Relaxed crystal structures

HoCd2 (P6/mmm), relaxed in r2SCAN:
{"group": "P6/mmm", "cell": {"a": 4.887, "c": 3.447}, "sites": [["Ho", "1a", 0, 0, 0], ["Cd", "2d", "1/3", "2/3", 0.5]]}

Sc5SbTe5 (Cm), relaxed in r2SCAN:
{"group": "Cm", "cell": {"a": 7.181, "b": 12.417, "c": 7.186, "beta": 109.7}, "sites": [["Sc", "2a", 0, 0, 0], ["Sc", "4b", -0.0137, 0.3351, -0.0013], ["Sc", "4b", -0.001, 0.1615, 0.5095], ["Sb", "2a", 0.2498, 0, 0.7492], ["Te", "2a", 0.7435, 0, 0.2522], ["Te", "4b", 0.2397, 0.3358, 0.7499], ["Te", "4b", 0.7456, 0.3326, 0.2559]]}

Ca2AgGa3 (Cm), relaxed in r2SCAN:
{"group": "Cm", "cell": {"a": 10.704, "b": 4.453, "c": 7.309, "beta": 132.42}, "sites": [["Ca", "2a", 0, 0, 0], ["Ca", "2a", 0.0876, 0, 0.5919], ["Ag", "2a", 0.381, 0, 0.5842], ["Ga", "2a", 0.3844, 0, 0.1866], ["Ga", "2a", 0.7048, 0, 0.4001], ["Ga", "2a", 0.7108, 0, 0.0249]]}
